Relaxed structures: Pnma Mg2SiO4(100) on Pmn21 Cu2ZnSiS4(010)

3 cells of Mg2SiO4(100) on 2 of Cu2ZnSiS4(010), with [010] along [001]; the film is strained by +2.7% and +2.5% in the plane and −1.6% along its normal. The learned potential PET-MAD placed the film on the substrate, for up to three pairs of terminations. DFT then relaxed up to 6 Å on each side of the interface, with the rest of the substrate held and the rest of the film rigid, and the same atoms of each slab alone.

The interface (24 Cu, 48 Mg, 96 O, 48 S, 36 Si and 12 Zn atoms), relaxed in r2SCAN+rVV10:
264
Lattice="6.0986 0 0 0 14.566 0 0 0 51.2" pbc="T T F"
S 0.712 1.728 6.646
S 0.714 5.562 6.645
S 0.712 9.011 6.646
S 0.714 12.845 6.645
Cu 2.787 1.819 7.336
Cu 2.786 5.462 7.339
Cu 2.787 9.102 7.336
Cu 2.786 12.745 7.339
Si 0.075 0.003 7.73
S 4.014 0 7.665
Si 0.075 7.286 7.73
S 4.014 7.283 7.665
Zn 0.134 3.647 7.868
Zn 0.134 10.93 7.868
S 3.852 3.641 8.007
S 3.852 10.924 8.007
S 0.755 0.004 9.78
Zn 3.095 0.002 9.825
S 0.755 7.287 9.78
Zn 3.095 7.285 9.825
S 0.959 3.643 10.05
Si 3.098 3.643 10.008
S 0.959 10.926 10.05
Si 3.098 10.927 10.008
Cu 6.093 1.79 10.964
S 3.828 1.901 11.027
S 3.828 5.387 11.025
Cu 6.092 5.499 10.962
Cu 6.093 9.073 10.964
S 3.828 9.184 11.027
S 3.828 12.67 11.025
Cu 6.092 12.782 10.962
S 0.771 1.729 13.125
S 0.771 5.554 13.125
S 0.771 9.012 13.125
S 0.771 12.837 13.125
Cu 3.031 1.84 13.168
Cu 3.031 5.443 13.168
Cu 3.031 9.123 13.168
Cu 3.031 12.726 13.168
S 4.003 0 14.107
S 4.003 7.283 14.107
Si 0.045 0 14.171
Si 0.045 7.283 14.171
Zn 0.037 3.642 14.29
S 3.802 3.642 14.338
Zn 0.037 10.925 14.29
S 3.802 10.925 14.338
S 0.752 0 16.185
Zn 3.087 0 16.233
S 0.752 7.283 16.185
Zn 3.087 7.283 16.233
S 0.954 3.642 16.416
Si 3.094 3.642 16.352
S 0.954 10.925 16.416
Si 3.094 10.925 16.352
Cu 6.08 1.802 17.355
S 3.82 1.912 17.399
S 3.82 5.37 17.399
Cu 6.08 5.481 17.355
Cu 6.08 9.085 17.355
S 3.82 9.195 17.399
S 3.82 12.653 17.399
Cu 6.08 12.764 17.355
S 0.75 1.735 19.528
Cu 3.003 1.859 19.537
S 0.755 5.531 19.514
Cu 3.003 5.494 19.52
S 0.763 9.002 19.523
Cu 3.02 9.078 19.541
Cu 3.011 12.688 19.548
S 0.754 12.843 19.553
S 3.985 14.564 20.394
S 4.007 7.272 20.516
Si 0.017 0.022 20.6
S 3.778 3.685 20.635
Si 0.05 7.258 20.561
Zn 0.011 3.631 20.733
Zn 0.036 10.917 20.706
S 3.792 10.881 20.692
Zn 2.993 0.062 22.463
Si 3.085 3.641 22.649
S 0.794 7.205 22.583
Zn 3.129 7.179 22.649
S 0.707 0.093 22.65
Si 3.099 10.905 22.709
S 0.948 3.562 22.853
S 0.968 10.893 22.86
Cu 5.984 9.053 23.366
Cu 6.015 12.734 23.406
S 3.856 1.897 23.547
Cu 5.941 5.39 23.46
S 3.819 12.728 23.545
S 3.831 9.168 23.75
S 3.781 5.266 23.861
Cu 0.003 1.819 24.046
Mg 3.81 2.982 25.868
O 5.587 2.169 26.045
Mg 3.769 7.856 25.959
Mg 3.774 12.604 26.01
O 5.48 7.019 26.128
O 2.131 2.16 26.231
O 2.079 7.02 26.158
O 2.078 11.82 26.233
O 5.507 11.857 26.176
Si 0.728 7.649 26.829
Si 0.784 2.811 26.86
Si 0.741 12.487 26.88
O 0.741 4.406 26.997
O 0.719 9.246 27.009
O 0.745 14.095 27.016
O 3.811 4.316 27.267
O 3.78 9.199 27.316
O 3.796 14.04 27.292
Mg 2.222 0.725 27.781
Mg 5.374 0.695 27.807
Mg 2.22 5.59 27.759
Mg 5.36 5.583 27.772
Mg 2.192 10.422 27.804
Mg 5.359 10.426 27.8
O 0.698 2.042 28.333
O 0.723 6.89 28.322
O 0.716 11.743 28.376
O 3.807 1.939 28.667
O 3.783 6.799 28.671
O 3.784 11.66 28.686
Si 3.793 3.564 28.769
Si 3.779 8.422 28.803
Si 3.783 13.281 28.799
O 2.475 4.26 29.442
O 5.092 4.273 29.465
O 2.466 9.118 29.484
O 5.088 9.118 29.488
O 2.474 13.99 29.47
O 5.092 13.982 29.481
Mg 0.731 3.241 30.01
Mg 0.729 8.082 30.003
Mg 0.735 12.943 30.02
Mg 3.793 0.84 30.578
Mg 3.793 5.686 30.569
Mg 3.793 10.548 30.581
O 5.538 1.836 31.162
O 2.054 1.852 31.167
O 2.054 6.707 31.167
O 5.538 6.691 31.162
O 5.538 11.546 31.162
O 2.054 11.563 31.167
Si 0.746 1.129 31.863
O 0.728 4.355 31.898
Si 0.746 5.984 31.863
O 0.728 9.211 31.898
Si 0.746 10.839 31.863
O 0.728 14.066 31.898
O 3.779 4.533 32.239
O 3.779 9.388 32.239
O 3.779 14.243 32.239
Mg 2.267 3.195 32.794
Mg 5.317 3.195 32.798
Mg 2.267 8.05 32.794
Mg 5.317 8.05 32.798
Mg 2.267 12.905 32.794
Mg 5.317 12.905 32.798
O 0.754 1.858 33.355
O 0.754 6.713 33.355
O 0.754 11.569 33.355
Si 3.786 0.407 33.73
O 3.804 2.035 33.696
Si 3.786 5.262 33.73
O 3.804 6.89 33.696
Si 3.786 10.117 33.73
O 3.804 11.746 33.696
O 2.481 4.537 34.429
O 5.094 4.556 34.429
O 2.481 9.393 34.429
O 5.094 9.411 34.429
O 2.481 14.248 34.429
O 5.094 14.266 34.429
Mg 0.744 0.703 35.018
Mg 0.744 5.558 35.018
Mg 0.744 10.414 35.018
Mg 3.794 3.132 35.555
Mg 3.794 7.987 35.555
Mg 3.794 12.843 35.555
O 2.044 2.129 36.144
O 5.528 2.113 36.145
O 2.044 6.984 36.144
O 5.528 6.968 36.145
O 2.044 11.84 36.144
O 5.528 11.823 36.145
Si 0.736 2.836 36.843
Si 0.736 7.691 36.843
Si 0.736 12.546 36.843
O 0.752 4.465 36.877
O 0.752 9.32 36.877
O 0.752 14.175 36.877
O 3.801 4.287 37.218
O 3.801 9.142 37.218
O 3.801 13.998 37.218
Mg 2.265 0.77 37.776
Mg 5.315 0.768 37.778
Mg 2.265 5.626 37.776
Mg 5.315 5.624 37.778
Mg 2.265 10.481 37.776
Mg 5.315 10.479 37.778
O 0.729 2.106 38.334
O 0.729 6.962 38.334
O 0.729 11.817 38.334
O 3.776 1.929 38.675
Si 3.792 3.558 38.709
O 3.776 6.785 38.675
Si 3.792 8.413 38.709
O 3.776 11.64 38.675
Si 3.792 13.269 38.709
O 2.485 4.264 39.409
O 5.1 4.282 39.406
O 2.485 9.119 39.409
O 5.1 9.137 39.406
O 2.485 13.975 39.409
O 5.1 13.992 39.406
Mg 0.739 3.266 39.996
Mg 0.739 8.121 39.996
Mg 0.739 12.977 39.996
Mg 3.786 0.807 40.569
Mg 3.786 5.662 40.569
Mg 3.786 10.517 40.569
O 2.044 1.84 41.089
O 5.529 1.842 41.088
O 2.044 6.696 41.089
O 5.529 6.697 41.088
O 2.044 11.551 41.089
O 5.529 11.553 41.088
Si 0.737 1.138 41.769
Si 0.737 5.994 41.769
Si 0.737 10.849 41.769
O 0.736 4.373 41.896
O 0.736 9.228 41.896
O 0.736 14.084 41.896
O 3.787 4.454 42.219
O 3.787 9.309 42.219
O 3.787 14.165 42.219
Mg 2.318 3.141 42.775
Mg 5.253 3.141 42.777
Mg 2.318 7.996 42.775
Mg 5.253 7.997 42.777
Mg 2.318 12.852 42.775
Mg 5.253 12.852 42.777
O 0.735 1.903 43.272
O 0.735 6.759 43.272
O 0.735 11.614 43.272
O 3.786 1.946 43.532
O 3.786 6.801 43.532
O 3.786 11.657 43.532
Si 3.785 0.351 43.717
Si 3.785 5.207 43.717
Si 3.785 10.062 43.717
O 2.436 4.569 44.383
O 5.133 4.567 44.386
O 2.436 9.424 44.383
O 5.133 9.422 44.386
O 2.436 14.279 44.383
O 5.133 14.278 44.386
Mg 0.735 0.481 44.554
Mg 0.735 5.337 44.554
Mg 0.735 10.192 44.554

The strained slab of Pnma Mg2SiO4(100) alone (48 Mg, 96 O and 24 Si atoms), relaxed in r2SCAN+rVV10:
168
Lattice="6.0986 0 0 0 14.566 0 0 0 32" pbc="T T F"
Mg 3.789 2.885 6.77
Mg 3.789 7.74 6.77
Mg 3.789 12.596 6.77
O 2.085 2.127 6.886
O 5.492 2.126 6.886
O 2.085 6.982 6.886
O 5.492 6.982 6.886
O 2.085 11.838 6.886
O 5.492 11.837 6.886
Si 0.739 2.768 7.56
Si 0.739 7.624 7.56
Si 0.739 12.479 7.56
O 0.739 4.366 7.741
O 0.739 9.221 7.74
O 0.739 14.076 7.74
O 3.788 4.334 8.01
O 3.788 9.189 8.01
O 3.788 14.045 8.01
Mg 2.2 0.705 8.505
Mg 5.377 0.705 8.505
Mg 2.2 5.561 8.505
Mg 5.377 5.56 8.505
Mg 2.2 10.416 8.505
Mg 5.377 10.415 8.505
O 0.74 2.019 9.059
O 0.74 6.874 9.059
O 0.74 11.729 9.059
O 3.789 1.95 9.38
O 3.789 6.806 9.38
O 3.789 11.661 9.38
Si 3.788 3.572 9.517
Si 3.788 8.427 9.517
Si 3.788 13.282 9.517
O 2.479 4.271 10.193
O 5.097 4.27 10.194
O 2.479 9.127 10.193
O 5.097 9.125 10.194
O 2.479 13.982 10.193
O 5.097 13.98 10.194
Mg 0.739 3.227 10.72
Mg 0.739 8.082 10.72
Mg 0.739 12.938 10.72
Mg 3.794 0.838 11.297
Mg 3.794 5.693 11.297
Mg 3.794 10.549 11.297
O 5.541 1.834 11.876
O 2.056 1.85 11.88
O 2.056 6.706 11.88
O 5.541 6.69 11.876
O 5.541 11.545 11.876
O 2.056 11.561 11.88
Si 0.749 1.127 12.576
O 0.73 4.354 12.611
Si 0.749 5.982 12.576
O 0.73 9.209 12.611
Si 0.749 10.838 12.576
O 0.73 14.065 12.611
O 3.781 4.531 12.953
O 3.781 9.387 12.953
O 3.781 14.242 12.953
Mg 2.27 3.193 13.508
Mg 5.319 3.193 13.512
Mg 2.27 8.048 13.508
Mg 5.319 8.049 13.512
Mg 2.27 12.904 13.508
Mg 5.319 12.904 13.512
O 0.756 1.856 14.068
O 0.756 6.712 14.068
O 0.756 11.567 14.068
Si 3.788 0.405 14.444
O 3.806 2.034 14.409
Si 3.788 5.261 14.444
O 3.806 6.889 14.409
Si 3.788 10.116 14.444
O 3.806 11.744 14.409
O 2.483 4.536 15.142
O 5.096 4.554 15.143
O 2.483 9.391 15.142
O 5.096 9.409 15.143
O 2.483 14.246 15.142
O 5.096 14.265 15.143
Mg 0.747 0.701 15.732
Mg 0.747 5.557 15.732
Mg 0.747 10.412 15.732
Mg 3.796 3.13 16.268
Mg 3.796 7.986 16.268
Mg 3.796 12.841 16.268
O 2.046 2.128 16.858
O 5.53 2.111 16.858
O 2.046 6.983 16.858
O 5.53 6.967 16.858
O 2.046 11.838 16.858
O 5.53 11.822 16.858
Si 0.738 2.834 17.556
O 0.754 4.463 17.591
Si 0.738 7.689 17.556
O 0.754 9.318 17.591
Si 0.738 12.545 17.556
O 0.754 14.174 17.591
O 3.803 4.285 17.931
O 3.803 9.141 17.931
O 3.803 13.996 17.931
Mg 2.268 0.769 18.489
Mg 5.317 0.767 18.491
Mg 2.268 5.624 18.489
Mg 5.317 5.622 18.491
Mg 2.268 10.479 18.489
Mg 5.317 10.477 18.491
O 0.731 2.105 19.047
O 0.731 6.96 19.047
O 0.731 11.815 19.047
O 3.779 1.928 19.389
Si 3.794 3.557 19.423
O 3.779 6.783 19.389
Si 3.794 8.412 19.423
O 3.779 11.638 19.389
Si 3.794 13.267 19.423
O 2.487 4.263 20.123
O 5.102 4.28 20.119
O 2.487 9.118 20.123
O 5.102 9.135 20.119
O 2.487 13.973 20.123
O 5.102 13.991 20.119
Mg 0.741 3.265 20.709
Mg 0.741 8.12 20.709
Mg 0.741 12.975 20.709
Mg 3.788 0.805 21.282
Mg 3.788 5.66 21.282
Mg 3.788 10.516 21.282
O 2.046 1.839 21.802
O 5.531 1.841 21.802
O 2.046 6.694 21.802
O 5.531 6.696 21.802
O 2.046 11.55 21.802
O 5.531 11.551 21.802
Si 0.739 1.137 22.483
Si 0.739 5.992 22.483
Si 0.739 10.847 22.483
O 0.738 4.372 22.609
O 0.738 9.227 22.609
O 0.738 14.082 22.609
O 3.789 4.452 22.933
O 3.789 9.308 22.933
O 3.789 14.163 22.933
Mg 2.321 3.139 23.488
Mg 5.255 3.14 23.491
Mg 2.321 7.995 23.488
Mg 5.255 7.995 23.491
Mg 2.321 12.85 23.488
Mg 5.255 12.85 23.491
O 0.737 1.902 23.986
O 0.737 6.757 23.986
O 0.737 11.612 23.986
O 3.788 1.945 24.245
O 3.788 6.8 24.245
O 3.788 11.655 24.245
Si 3.788 0.35 24.43
Si 3.788 5.205 24.43
Si 3.788 10.06 24.43
O 2.438 4.567 25.096
O 5.136 4.566 25.099
O 2.438 9.422 25.096
O 5.136 9.421 25.099
O 2.438 14.278 25.096
O 5.136 14.276 25.099
Mg 0.737 0.48 25.268
Mg 0.737 5.335 25.268
Mg 0.737 10.191 25.268
